Relaxed structures from a DFT study of interstitial F at the (101) twin boundary in MnP-type NiSi

They can include metastable forms and reference structures, such as a clean host or a free molecule. Learned potentials proposed many of the starting structures, and made any amorphous part.

A periodic cell (1 F, 112 Ni and 112 Si atoms), relaxed in r2SCAN with the first 40 atoms held:
225
Lattice="6.6893 7.5588 0 -6.6893 7.5588 0 0 0 26.6576" pbc="T T T"
Si -4.18 5.128 0.208
Si 2.509 5.129 0.208
Si -0.836 4.463 0.3
Ni -2.244 6.385 0.345
Ni 0.572 6.385 0.345
Ni 4.445 6.385 0.345
Si -0.836 12.023 0.3
Ni 0.572 13.943 0.345
Ni -2.636 4.137 1.7
Ni 0.964 4.137 1.699
Ni -2.636 11.696 1.7
Ni 0.964 11.696 1.699
Si 0.841 1.821 1.822
Ni -4.182 7.773 1.778
Ni 2.507 7.773 1.778
Si -2.514 9.378 1.822
Si 0.841 9.38 1.822
Si 4.175 9.378 1.822
Ni -0.835 7.816 1.908
Ni 5.854 7.816 1.908
Ni -0.835 4.036 24.75
Ni -0.835 11.595 24.75
Si -2.514 5.599 24.836
Si 0.841 5.6 24.835
Si 4.175 5.599 24.836
Si 0.841 13.159 24.835
Ni 2.507 3.994 24.88
Ni 2.507 11.553 24.88
Ni -5.725 7.917 24.958
Ni -2.636 7.916 24.958
Ni 0.964 7.916 24.958
Ni 4.053 7.916 24.958
Ni -2.244 2.605 26.313
Ni 0.572 2.605 26.313
Ni -2.244 10.165 26.313
Ni 0.572 10.164 26.313
Si -0.836 8.243 26.357
Si 5.853 8.243 26.357
Si -4.18 8.908 26.449
Si 2.509 8.908 26.449
Si -2.503 6.3 2.582
Si 0.834 6.3 2.583
Si 4.184 6.301 2.583
Si 0.836 13.859 2.583
Si -0.835 4.362 3.188
Si -0.835 11.919 3.186
Si 2.511 4.398 3.31
Si 2.511 11.955 3.309
Si -4.172 8.852 3.823
Si 2.507 8.852 3.824
Si -0.832 1.294 3.88
Si -0.831 8.853 3.883
Ni -2.502 2.854 4.015
Ni 0.837 2.856 4.013
Ni -2.5 10.414 4.023
Ni 0.834 10.414 4.023
Ni -4.173 6.597 4.128
Ni -0.833 6.562 4.138
Ni 2.508 6.599 4.129
Ni -0.832 14.122 4.13
Ni -5.829 8.187 5.431
Ni 4.174 8.187 5.435
Ni 2.513 4.345 5.535
Ni -0.827 4.352 5.491
Ni -2.5 8.195 5.45
Ni 0.843 8.194 5.453
Ni -0.828 11.898 5.489
Ni 2.523 11.899 5.531
Si -2.499 5.932 5.685
Si 0.843 5.932 5.685
Si 4.191 5.924 5.671
Si 0.843 13.477 5.664
Si -2.496 2.828 6.277
Si 0.844 2.83 6.274
Si -2.494 10.397 6.289
Si 0.84 10.394 6.293
Si -4.171 8.465 7.011
Si -0.829 8.459 7.028
Si 2.518 8.459 7.016
Si 5.865 8.452 6.969
Si -4.156 5.365 7.633
Si -0.83 5.372 7.632
Si 2.509 5.376 7.641
Si -0.824 12.911 7.626
Ni -0.823 3.108 7.824
Ni 2.516 3.106 7.848
Ni -5.839 6.938 7.766
Ni 4.196 6.946 7.785
Ni -2.504 6.96 7.803
Ni 0.842 6.956 7.807
Ni -0.831 10.654 7.866
Ni 2.529 10.658 7.85
Ni -2.479 4.708 9.187
Ni 0.831 4.726 9.195
Ni 5.892 8.415 9.216
Ni -2.514 12.272 9.158
Ni 0.881 12.258 9.164
Ni -4.177 8.44 9.275
Ni 2.533 8.435 9.278
Ni -0.837 8.453 9.301
Si 0.852 2.455 9.415
Si 4.219 9.991 9.414
Si -2.522 10 9.466
Si 0.859 9.99 9.455
Si -5.83 6.889 10.006
Si -2.534 6.943 10.091
Si 0.861 6.942 10.074
Si 4.226 6.915 10.052
Si -4.113 4.984 10.743
Si 2.504 5.022 10.725
Si -0.821 12.533 10.692
Si -0.844 5.058 10.752
Si -0.727 1.831 11.362
Ni -2.536 11.092 11.419
Ni 0.885 11.104 11.438
Ni -2.411 3.435 11.475
Ni 0.783 3.511 11.479
Si -4.243 9.495 11.528
Si -0.837 9.529 11.506
Si 2.525 9.476 11.476
Ni 5.951 7.112 11.57
Ni -4.283 7.185 11.63
Ni -0.81 7.209 11.603
Ni 2.552 7.18 11.614
Ni 4.33 8.735 12.742
Ni -3.906 4.901 12.981
Ni -1.003 5.009 13.02
Ni 2.582 4.953 12.976
Ni -0.883 12.394 12.956
Si 4.252 6.525 13.138
Si 0.832 6.737 13.14
Si -2.51 6.87 13.096
Si 0.927 13.771 13.103
Si 0.742 10.482 13.541
Si -2.46 10.56 13.569
Si 0.8 3.696 13.683
Ni -3.821 8.722 13.657
Ni -0.859 8.718 13.703
Ni 2.157 8.698 13.707
Si -2.519 3.169 13.763
F 0.069 1.182 14.141
Ni 2.552 3.5 15.072
Ni -5.677 7.287 15.14
Ni -0.81 11.063 15.101
Ni 2.352 11.052 15.086
Si -0.823 13.389 15.123
Ni -0.876 3.677 15.183
Si -4.106 5.736 15.174
Si 2.498 5.812 15.168
Si -0.859 5.886 15.241
Ni 4.16 7.424 15.187
Ni -2.536 7.372 15.292
Ni 0.816 7.372 15.288
Si -0.908 1.429 15.559
Si -4.16 8.92 15.924
Si 2.486 8.893 15.933
Si -0.847 8.878 15.966
Si 0.819 3.222 16.568
Si -2.582 3.269 16.594
Si -2.49 10.791 16.628
Si 0.792 10.771 16.679
Si 4.163 6.334 17.181
Si 0.811 13.886 17.191
Si -2.531 6.301 17.275
Si 0.834 6.292 17.258
Ni 0.725 1.033 17.363
Ni 2.515 4.739 17.378
Ni -0.849 4.76 17.432
Ni 4.219 8.606 17.433
Ni -0.862 12.334 17.374
Ni 2.467 12.312 17.402
Ni -2.526 8.587 17.515
Ni 0.837 8.57 17.524
Ni 0.817 3.228 18.842
Ni -0.845 6.939 18.835
Ni 2.519 6.942 18.806
Ni 5.829 6.947 18.79
Ni -4.222 6.95 18.805
Ni -2.52 3.233 18.862
Ni -2.526 10.788 18.884
Ni 0.827 10.789 18.907
Si -0.847 1.648 19.014
Si -4.235 9.205 18.985
Si 2.528 9.201 19.012
Si -0.848 9.198 19.053
Si 2.497 4.734 19.639
Si -0.851 12.297 19.642
Si -4.192 4.742 19.655
Si -0.844 4.73 19.673
Si -5.883 6.658 20.373
Si -2.528 6.662 20.38
Si 0.836 6.66 20.384
Si 4.179 6.655 20.378
Si 0.825 2.198 20.959
Si -2.52 9.742 20.984
Si 0.829 9.739 20.996
Si 4.176 9.754 20.975
Ni -4.201 8.167 21.116
Ni 2.509 8.164 21.127
Ni -2.527 4.455 21.221
Ni 0.841 4.454 21.219
Ni -0.846 8.16 21.177
Ni 5.847 8.17 21.156
Ni -2.522 12.007 21.212
Ni 0.829 12.009 21.215
Ni -0.841 2.807 22.521
Ni 2.498 2.838 22.526
Ni -0.844 10.358 22.529
Ni 2.506 10.398 22.532
Ni -5.869 6.655 22.639
Ni -2.514 6.658 22.647
Ni 0.83 6.659 22.648
Ni 4.183 6.655 22.64
Si -4.191 5.093 22.839
Si -0.841 5.096 22.781
Si 2.506 5.091 22.837
Si -0.845 12.645 22.782
Si -4.188 8.192 23.344
Si 2.51 8.192 23.35
Si -0.84 8.154 23.476
Si 5.85 8.156 23.465
Si 0.828 2.525 24.075
Si -2.512 10.086 24.076
Si 0.83 10.085 24.077
Si 4.183 10.086 24.077

A periodic cell (112 Ni and 112 Si atoms), relaxed in r2SCAN with the first 40 atoms held:
224
Lattice="6.6893 7.5588 0 -6.6893 7.5588 0 0 0 26.6576" pbc="T T T"
Si -4.18 5.128 0.208
Si 2.509 5.129 0.208
Si -0.836 4.463 0.3
Ni -2.244 6.385 0.345
Ni 0.572 6.385 0.345
Ni 4.445 6.385 0.345
Si -0.836 12.023 0.3
Ni 0.572 13.943 0.345
Ni -2.636 4.137 1.7
Ni 0.964 4.137 1.699
Ni -2.636 11.696 1.7
Ni 0.964 11.696 1.699
Si 0.841 1.821 1.822
Ni -4.182 7.773 1.778
Ni 2.507 7.773 1.778
Si -2.514 9.378 1.822
Si 0.841 9.38 1.822
Si 4.175 9.378 1.822
Ni -0.835 7.816 1.908
Ni 5.854 7.816 1.908
Ni -0.835 4.036 24.75
Ni -0.835 11.595 24.75
Si -2.514 5.599 24.836
Si 0.841 5.6 24.835
Si 4.175 5.599 24.836
Si 0.841 13.159 24.835
Ni 2.507 3.994 24.88
Ni 2.507 11.553 24.88
Ni -5.725 7.917 24.958
Ni -2.636 7.916 24.958
Ni 0.964 7.916 24.958
Ni 4.053 7.916 24.958
Ni -2.244 2.605 26.313
Ni 0.572 2.605 26.313
Ni -2.244 10.165 26.313
Ni 0.572 10.164 26.313
Si -0.836 8.243 26.357
Si 5.853 8.243 26.357
Si -4.18 8.908 26.449
Si 2.509 8.908 26.449
Si -2.504 6.3 2.582
Si 0.832 6.3 2.583
Si 4.184 6.301 2.584
Si 0.834 13.858 2.584
Si -0.835 4.362 3.189
Si -0.835 11.92 3.191
Si 2.509 4.398 3.312
Si 2.51 11.955 3.311
Si -4.176 8.852 3.826
Si 2.507 8.853 3.825
Si -0.832 1.293 3.883
Si -0.836 8.854 3.883
Ni -2.502 2.855 4.019
Ni 0.834 2.856 4.018
Ni -2.503 10.416 4.026
Ni 0.832 10.416 4.023
Ni -4.177 6.598 4.131
Ni -0.834 6.563 4.138
Ni 2.505 6.6 4.13
Ni -0.834 14.123 4.135
Ni -5.835 8.191 5.443
Ni 4.176 8.19 5.441
Ni 2.509 4.345 5.537
Ni -0.83 4.35 5.495
Ni -2.506 8.197 5.454
Ni 0.84 8.197 5.45
Ni -0.83 11.906 5.497
Ni 2.518 11.904 5.536
Si -2.5 5.93 5.679
Si 0.839 5.935 5.688
Si 4.186 5.925 5.671
Si 0.841 13.488 5.681
Si -2.498 2.829 6.284
Si 0.839 2.833 6.283
Si -2.501 10.4 6.293
Si 0.837 10.4 6.291
Si -4.177 8.47 7.023
Si -0.828 8.467 7.023
Si 2.508 8.466 7.014
Si 5.864 8.453 6.993
Si -4.166 5.372 7.639
Si -0.832 5.366 7.635
Si 2.503 5.375 7.642
Si -0.83 12.925 7.637
Ni -0.829 3.105 7.842
Ni -5.842 6.947 7.8
Ni -2.502 6.962 7.785
Ni 0.835 6.956 7.811
Ni 4.181 6.952 7.777
Ni 2.51 3.108 7.862
Ni -0.833 10.666 7.862
Ni 2.521 10.665 7.854
Ni -2.496 4.698 9.192
Ni 0.832 4.729 9.198
Ni 4.17 4.713 9.175
Ni 5.886 8.423 9.247
Ni 0.869 12.292 9.177
Ni 2.497 8.439 9.277
Ni -4.177 8.451 9.29
Ni -0.823 8.455 9.293
Si 0.844 2.457 9.442
Si 4.199 9.984 9.428
Si -2.505 10.011 9.469
Si 0.847 10.019 9.454
Si -2.499 6.914 10.024
Si 4.18 6.917 10.015
Si -5.82 6.928 10.088
Si 0.833 6.941 10.104
Si 2.492 5.014 10.747
Si -0.819 12.571 10.711
Si -4.146 5 10.763
Si -0.835 5.025 10.756
Si -0.782 1.849 11.418
Ni 0.851 11.087 11.438
Ni -2.454 3.468 11.494
Ni 0.798 3.481 11.482
Si -4.18 9.505 11.512
Si -0.837 9.509 11.503
Si 2.527 9.48 11.47
Ni -2.51 11.113 11.465
Ni -4.089 7.195 11.616
Ni -0.912 7.19 11.619
Ni 2.575 7.194 11.615
Ni 5.825 7.158 11.564
Ni 4.294 8.752 12.854
Ni -4.258 4.943 13.009
Ni -0.751 4.951 13.013
Ni 2.376 4.968 12.983
Ni -0.684 12.534 12.97
Si 4.201 6.424 13.131
Si -5.827 6.837 13.086
Si 0.822 6.802 13.108
Si -2.509 6.573 13.171
Si -2.486 10.204 13.5
Si 0.749 10.708 13.63
Si 0.914 3.176 13.69
Si -2.525 3.313 13.729
Ni -0.648 8.737 13.692
Ni -4.316 8.752 13.685
Ni 2.04 8.783 13.672
Ni 2.692 3.482 15.059
Ni -0.787 3.57 15.12
Ni 4.1 7.421 15.147
Ni -1 11.068 15.061
Ni 2.422 11.095 15.117
Si -0.859 13.409 15.126
Si -4.198 5.811 15.183
Si -0.831 5.828 15.194
Si 2.488 5.777 15.161
Ni -5.842 7.389 15.24
Ni -2.518 7.392 15.224
Ni 0.83 7.358 15.29
Si -0.862 1.336 15.537
Si -4.203 8.874 15.939
Si -0.843 8.874 15.94
Si 2.481 8.924 15.9
Si -2.509 3.239 16.561
Si 0.891 3.237 16.567
Si 0.741 10.81 16.604
Si -2.505 10.745 16.693
Si -2.522 6.279 17.218
Si 4.165 6.35 17.159
Si 0.807 13.874 17.211
Si 0.843 6.296 17.255
Ni 0.755 1.044 17.436
Ni -0.833 4.744 17.393
Ni 2.528 4.744 17.391
Ni 4.228 8.609 17.41
Ni -0.878 12.326 17.38
Ni 2.481 12.303 17.385
Ni -2.519 8.549 17.502
Ni 0.832 8.591 17.497
Ni -2.512 3.234 18.843
Ni 0.831 3.228 18.849
Ni -4.199 6.933 18.802
Ni -0.847 6.931 18.814
Ni 5.833 6.948 18.794
Ni 2.52 6.951 18.804
Ni -2.531 10.78 18.909
Ni 0.82 10.787 18.872
Si -0.851 1.652 19.011
Si -4.221 9.186 19
Si -0.846 9.191 19.047
Si 2.526 9.212 18.987
Si -0.842 4.728 19.648
Si 2.5 4.743 19.648
Si -0.848 12.296 19.642
Si 2.5 12.289 19.638
Si -5.873 6.658 20.366
Si -2.519 6.655 20.377
Si 0.833 6.66 20.372
Si 4.181 6.657 20.375
Si 0.831 2.193 20.968
Si -2.516 9.734 20.994
Si 0.829 9.745 20.977
Si 4.178 9.755 20.96
Ni -4.195 8.158 21.122
Ni 2.508 8.17 21.114
Ni -2.522 4.451 21.211
Ni 0.837 4.453 21.212
Ni -0.839 8.157 21.172
Ni 5.847 8.17 21.152
Ni -2.519 12.006 21.216
Ni 0.832 12.009 21.207
Ni -0.842 2.804 22.519
Ni 2.501 2.838 22.53
Ni -0.84 10.359 22.527
Ni 2.505 10.397 22.524
Ni -5.866 6.654 22.636
Ni -2.509 6.655 22.642
Ni 0.828 6.656 22.641
Ni 4.182 6.654 22.638
Si -4.187 5.09 22.833
Si -0.841 5.091 22.778
Si 2.504 5.09 22.836
Si -0.841 12.646 22.781
Si -4.186 8.189 23.346
Si 2.509 8.191 23.343
Si -0.838 8.154 23.474
Si 5.85 8.155 23.463
Si 0.828 2.525 24.074
Si -2.51 10.086 24.076
Si 0.832 10.084 24.075
Si 4.182 10.085 24.075

A slab (1 F, 112 Ni and 112 Si atoms), relaxed in r2SCAN with the first 40 atoms held:
225
Lattice="6.6893 7.5588 0 -6.6893 7.5588 0 0 0 38.27" pbc="T T F"
Ni -0.835 4.032 16.086
Ni -0.835 11.591 16.086
Ni 2.51 3.987 16.232
Si -2.513 5.596 16.167
Si 0.843 5.596 16.166
Si 4.176 5.596 16.167
Ni 2.51 11.546 16.232
Si 0.843 13.155 16.166
Ni -5.717 7.916 16.297
Ni -2.641 7.917 16.297
Ni 0.972 7.916 16.297
Ni 4.048 7.916 16.297
Ni -2.233 2.606 17.647
Ni 0.563 2.605 17.648
Ni -2.233 10.165 17.647
Ni 0.563 10.163 17.648
Si -0.835 8.24 17.679
Si 5.854 8.24 17.679
Si -4.179 8.942 17.774
Si 2.51 8.942 17.774
Si -4.178 5.164 18.203
Si 2.511 5.164 18.203
Si -0.835 4.461 18.295
Ni -2.232 6.383 18.331
Ni 0.562 6.382 18.329
Ni 4.457 6.383 18.331
Si -0.835 12.02 18.295
Ni 0.562 13.941 18.329
Ni -2.638 4.144 19.686
Ni 0.971 4.143 19.681
Ni -2.638 11.704 19.686
Ni 0.971 11.702 19.681
Si 0.845 1.825 19.814
Ni -4.18 7.777 19.752
Ni 2.509 7.777 19.752
Si -2.514 9.383 19.81
Si 0.845 9.383 19.814
Si 4.175 9.383 19.81
Ni -0.833 7.823 19.89
Ni 5.856 7.823 19.89
Ni -0.835 3.483 6.493
Ni 2.509 3.48 6.496
Si -4.18 5.72 6.548
Si 2.51 5.721 6.549
Ni -5.849 7.279 6.548
Ni -2.512 7.279 6.548
Ni 0.841 7.279 6.548
Ni 4.179 7.279 6.549
Ni -0.835 11.041 6.493
Ni 2.509 11.039 6.496
Si -0.835 5.725 6.55
Si -0.835 13.283 6.55
Si -0.835 1.273 7.085
Si -4.181 8.833 7.095
Si -0.836 8.831 7.085
Si 2.509 8.832 7.095
Si -2.506 3.148 7.88
Si 0.835 3.147 7.88
Si -2.506 10.707 7.88
Si 0.835 10.706 7.88
Si -2.506 6.268 8.539
Si 0.837 6.268 8.538
Si 4.184 6.268 8.539
Si 0.837 13.827 8.538
Ni -0.835 4.716 8.748
Ni 2.51 4.717 8.748
Ni -0.835 12.275 8.748
Ni 2.51 12.276 8.748
Ni 0.831 0.974 8.788
Ni -2.502 8.533 8.788
Ni 0.831 8.533 8.788
Ni 4.188 8.533 8.788
Ni -4.18 6.922 10.15
Ni 2.51 6.922 10.15
Ni -2.508 3.211 10.177
Ni 0.836 3.211 10.178
Ni -0.835 6.919 10.156
Ni 5.854 6.92 10.156
Ni -2.508 10.77 10.177
Ni 0.836 10.77 10.178
Si -0.837 1.619 10.32
Si -4.181 9.183 10.303
Si -0.837 9.178 10.319
Si 2.508 9.183 10.303
Si -0.834 4.714 10.988
Si 2.511 4.719 10.983
Si -0.834 12.272 10.988
Si 2.511 12.278 10.983
Si -5.854 6.638 11.704
Si -2.505 6.638 11.705
Si 0.835 6.638 11.704
Si 4.184 6.638 11.705
Si 0.837 2.176 12.283
Si -2.505 9.734 12.283
Si 0.837 9.735 12.283
Si 4.184 9.734 12.283
Ni -4.179 8.158 12.445
Ni 2.51 8.157 12.445
Ni -0.834 8.156 12.487
Ni 5.856 8.156 12.487
Ni -2.512 4.431 12.55
Ni 0.845 4.431 12.551
Ni -2.512 11.989 12.55
Ni 0.845 11.99 12.551
Ni -0.836 2.787 13.848
Ni -0.836 10.346 13.848
Ni -4.18 10.383 13.854
Ni 2.509 10.383 13.854
Ni -5.858 6.643 13.975
Ni -2.504 6.643 13.975
Ni 0.832 6.643 13.975
Ni 4.186 6.643 13.975
Si -0.835 5.077 14.112
Si -0.835 12.636 14.112
Si -4.18 5.074 14.173
Si 2.51 5.074 14.173
Si -4.18 8.181 14.673
Si 2.51 8.181 14.673
Si -0.835 8.145 14.798
Si 5.854 8.145 14.798
Si 0.835 2.522 15.405
Si -2.506 10.081 15.405
Si 0.835 10.081 15.405
Si 4.183 10.08 15.405
Si -2.505 6.309 20.571
Si 0.834 6.308 20.569
Si 4.185 6.311 20.571
Si 0.834 13.866 20.569
Si -0.832 4.371 21.176
Si -0.833 11.931 21.178
Si 2.508 4.409 21.302
Si 2.507 11.966 21.301
Si -4.179 8.862 21.812
Si 2.508 8.863 21.813
Si -0.832 1.305 21.87
Si -0.836 8.863 21.87
Ni -2.503 2.868 22.006
Ni 0.834 2.869 22.01
Ni -2.503 10.428 22.01
Ni 0.83 10.427 22.01
Ni -4.183 6.612 22.12
Ni -0.834 6.576 22.126
Ni 2.507 6.613 22.122
Ni -0.834 14.136 22.127
Ni -2.513 8.217 23.439
Ni 4.177 8.216 23.435
Ni -0.828 4.374 23.485
Ni 2.508 4.375 23.53
Ni -5.841 8.22 23.451
Ni 0.841 8.22 23.451
Ni -0.83 11.933 23.488
Ni 2.504 11.933 23.526
Si -2.505 5.95 23.667
Si 0.838 5.965 23.685
Si 4.185 5.952 23.671
Si 0.836 13.524 23.685
Si -2.506 2.858 24.269
Si 0.839 2.864 24.284
Si -2.506 10.416 24.276
Si 0.831 10.422 24.284
Si -4.178 8.5 25.028
Si -0.836 8.495 25.023
Si 2.509 8.499 25.017
Si 5.857 8.494 25.012
Si -4.182 5.411 25.632
Si -0.835 5.403 25.618
Si 2.506 5.41 25.64
Si -0.833 12.961 25.627
Ni -0.845 3.146 25.834
Ni -5.854 6.991 25.83
Ni -2.507 6.988 25.765
Ni 0.834 6.991 25.83
Ni 4.183 6.987 25.767
Ni -0.847 10.705 25.849
Ni 2.517 10.708 25.839
Ni 2.52 3.149 25.853
Ni -2.505 4.739 27.177
Ni 4.185 4.735 27.192
Ni 0.829 4.791 27.174
Ni 0.844 12.35 27.174
Ni -4.185 8.494 27.3
Ni -0.829 8.493 27.3
Ni 2.505 8.483 27.285
Ni 5.86 8.483 27.285
Si 0.83 2.498 27.388
Si 0.843 10.057 27.389
Si -2.507 10.062 27.5
Si 4.183 10.06 27.463
Si -2.507 6.939 27.996
Si 4.183 6.938 27.993
Si -5.859 6.99 28.178
Si 0.844 6.99 28.178
Si 2.505 5.045 28.731
Si -4.173 5.058 28.748
Si -0.841 5.059 28.749
Si -0.828 12.604 28.734
Si -0.848 1.974 29.427
Ni 0.814 3.521 29.369
Si 2.522 9.533 29.428
Ni 0.861 11.079 29.371
Si -4.184 9.558 29.456
Si -0.834 9.559 29.453
Ni -2.507 3.602 29.6
Ni -4.005 7.221 29.634
Ni -1.011 7.223 29.635
Ni -2.509 11.169 29.637
Ni 2.721 7.204 29.661
Ni 5.642 7.205 29.664
Ni 2.105 5.018 30.908
Si -2.507 5.845 30.9
Ni -0.431 12.575 30.91
Ni -0.425 5.039 30.964
Si -5.865 6.959 31.038
Si 0.85 6.96 31.036
Ni 2.101 12.598 30.964
Si 4.182 5.975 31.091
Si -2.507 9.565 31.39
Si 4.183 9.56 31.37
Ni -0.41 1.28 31.506
Ni -4.605 8.831 31.525
Ni -0.407 8.834 31.521
Ni 2.086 8.838 31.507
Si 0.831 3.143 31.626
Si 0.848 10.703 31.629
F 4.178 6.401 32.656

A slab (1 F, 112 Ni and 112 Si atoms), relaxed in r2SCAN with the first 40 atoms held:
225
Lattice="6.6893 7.5588 0 -6.6893 7.5588 0 0 0 38.27" pbc="T T F"
Ni -0.835 4.032 16.086
Ni -0.835 11.591 16.086
Ni 2.51 3.987 16.232
Si -2.513 5.596 16.167
Si 0.843 5.596 16.166
Si 4.176 5.596 16.167
Ni 2.51 11.546 16.232
Si 0.843 13.155 16.166
Ni -5.717 7.916 16.297
Ni -2.641 7.917 16.297
Ni 0.972 7.916 16.297
Ni 4.048 7.916 16.297
Ni -2.233 2.606 17.647
Ni 0.563 2.605 17.648
Ni -2.233 10.165 17.647
Ni 0.563 10.163 17.648
Si -0.835 8.24 17.679
Si 5.854 8.24 17.679
Si -4.179 8.942 17.774
Si 2.51 8.942 17.774
Si -4.178 5.164 18.203
Si 2.511 5.164 18.203
Si -0.835 4.461 18.295
Ni -2.232 6.383 18.331
Ni 0.562 6.382 18.329
Ni 4.457 6.383 18.331
Si -0.835 12.02 18.295
Ni 0.562 13.941 18.329
Ni -2.638 4.144 19.686
Ni 0.971 4.143 19.681
Ni -2.638 11.704 19.686
Ni 0.971 11.702 19.681
Si 0.845 1.825 19.814
Ni -4.18 7.777 19.752
Ni 2.509 7.777 19.752
Si -2.514 9.383 19.81
Si 0.845 9.383 19.814
Si 4.175 9.383 19.81
Ni -0.833 7.823 19.89
Ni 5.856 7.823 19.89
Ni -0.835 3.482 6.494
Ni 2.509 3.48 6.497
Si -4.18 5.72 6.549
Si 2.511 5.721 6.549
Ni -5.849 7.279 6.548
Ni -2.512 7.279 6.549
Ni 0.841 7.279 6.548
Ni 4.18 7.279 6.549
Ni -0.835 11.04 6.493
Ni 2.509 11.038 6.497
Si -0.836 5.725 6.551
Si -0.835 13.282 6.551
Si -0.835 1.273 7.085
Si -4.181 8.832 7.094
Si -0.836 8.831 7.086
Si 2.51 8.832 7.095
Si -2.506 3.148 7.881
Si 0.835 3.147 7.88
Si -2.506 10.706 7.88
Si 0.835 10.705 7.88
Si -2.507 6.267 8.539
Si 0.837 6.268 8.539
Si 4.184 6.267 8.539
Si 0.837 13.826 8.539
Ni -0.835 4.716 8.749
Ni 2.51 4.717 8.748
Ni -0.835 12.274 8.749
Ni 2.509 12.275 8.748
Ni 0.831 0.974 8.789
Ni -2.503 8.533 8.788
Ni 0.832 8.533 8.789
Ni 4.187 8.533 8.788
Ni -4.18 6.922 10.15
Ni 2.51 6.922 10.15
Ni -2.508 3.211 10.178
Ni 0.836 3.211 10.178
Ni -0.835 6.919 10.156
Ni 5.854 6.919 10.156
Ni -2.508 10.769 10.178
Ni 0.836 10.769 10.178
Si -0.837 1.619 10.32
Si -4.181 9.183 10.303
Si -0.837 9.177 10.319
Si 2.509 9.183 10.303
Si -0.834 4.713 10.988
Si 2.511 4.719 10.983
Si -0.834 12.272 10.988
Si 2.511 12.278 10.983
Si -5.854 6.637 11.705
Si -2.505 6.638 11.705
Si 0.835 6.638 11.704
Si 4.184 6.638 11.705
Si 0.837 2.176 12.283
Si -2.505 9.734 12.283
Si 0.837 9.734 12.283
Si 4.184 9.734 12.283
Ni -4.18 8.157 12.446
Ni 2.51 8.157 12.446
Ni -0.833 8.155 12.488
Ni 5.856 8.155 12.488
Ni -2.512 4.43 12.55
Ni 0.845 4.431 12.551
Ni -2.512 11.989 12.551
Ni 0.845 11.99 12.551
Ni -0.836 2.787 13.849
Ni -0.836 10.346 13.848
Ni -4.181 10.383 13.854
Ni 2.509 10.383 13.854
Ni -5.858 6.643 13.975
Ni -2.504 6.643 13.975
Ni 0.832 6.643 13.975
Ni 4.186 6.643 13.975
Si -0.836 5.077 14.112
Si -0.835 12.636 14.112
Si -4.18 5.074 14.173
Si 2.51 5.074 14.173
Si -4.18 8.181 14.673
Si 2.51 8.181 14.674
Si -0.835 8.145 14.798
Si 5.854 8.145 14.798
Si 0.834 2.522 15.405
Si -2.506 10.081 15.405
Si 0.834 10.081 15.406
Si 4.183 10.08 15.405
Si -2.505 6.311 20.573
Si 0.837 6.308 20.569
Si 4.185 6.309 20.572
Si 0.83 13.866 20.57
Si -0.834 4.374 21.178
Si -0.834 11.931 21.181
Si 2.509 4.408 21.304
Si 2.508 11.969 21.302
Si -4.185 8.864 21.807
Si 2.517 8.863 21.809
Si -0.842 1.307 21.866
Si -0.829 8.866 21.865
Ni -2.504 2.873 22.015
Ni 0.828 2.872 22.004
Ni -2.503 10.428 22.003
Ni 0.836 10.43 22.004
Ni -4.189 6.614 22.122
Ni -0.829 6.578 22.126
Ni 2.511 6.612 22.125
Ni -0.837 14.135 22.132
Ni -5.863 8.22 23.437
Ni -2.513 8.217 23.422
Ni 0.859 8.218 23.435
Ni 4.181 8.222 23.449
Ni -0.829 4.377 23.489
Ni 2.511 4.381 23.534
Ni -0.832 11.938 23.495
Ni 2.504 11.936 23.532
Si -2.506 5.947 23.655
Si 0.839 5.965 23.692
Si 4.185 5.961 23.685
Si 0.835 13.527 23.698
Si -2.508 2.868 24.289
Si 0.826 2.863 24.271
Si -2.504 10.417 24.265
Si 0.843 10.418 24.27
Si -0.831 0.942 25.029
Si -4.191 8.504 24.977
Si -0.824 8.495 24.972
Si 2.509 8.505 25.023
Si -0.829 5.403 25.635
Si -0.828 12.971 25.64
Si -4.194 5.407 25.651
Si 2.506 5.422 25.651
Ni -2.512 6.992 25.734
Ni 2.502 3.158 25.828
Ni -5.855 6.995 25.832
Ni 0.835 6.994 25.829
Ni 4.185 7.001 25.791
Ni -0.825 10.712 25.827
Ni -0.829 3.15 25.855
Ni 2.496 10.711 25.86
Ni -2.51 4.729 27.186
Ni 0.852 4.794 27.217
Ni 4.188 4.781 27.192
Ni -4.193 8.473 27.228
Ni -0.834 8.47 27.225
Ni 0.824 12.339 27.232
Ni -0.808 0.938 27.311
Ni 2.501 8.498 27.289
Si 0.843 2.518 27.427
Si -2.511 10.082 27.371
Si 0.823 10.07 27.448
Si 4.197 10.058 27.472
Si -2.516 6.915 27.937
Si 4.185 6.969 28.036
Si -5.834 6.986 28.188
Si 0.815 7.002 28.179
Si -4.189 5.024 28.794
Si -0.832 5.045 28.773
Si 2.512 5.097 28.812
Si -0.831 12.636 28.812
Si -0.97 9.527 29.248
Si -4.062 9.539 29.253
Si 2.519 9.57 29.36
Si -0.812 2.009 29.457
Ni 0.92 3.509 29.475
Ni -2.501 3.582 29.588
Ni -3.95 7.25 29.612
Ni -1.077 7.251 29.609
Ni 0.743 11.012 29.551
Ni -2.509 11.208 29.581
Ni 2.653 7.266 29.661
Ni 5.7 7.256 29.671
Si 4.166 5.815 30.835
Ni -0.467 5.142 30.952
Ni 2.023 5.151 31.037
Ni 2.118 12.639 30.974
Ni -0.383 12.704 31.018
Si -5.767 7.059 31.09
Si 0.766 7.137 31.095
Si -2.53 5.958 31.237
Ni -4.678 9.124 31.266
Ni -0.382 9.167 31.27
Si -2.515 8.377 31.372
Ni 2 9.066 31.418
Si 4.161 9.479 31.351
Ni -0.4 1.332 31.544
Si 0.605 3.325 31.76
Si 0.936 10.951 32.056
F 0.666 11.281 33.608
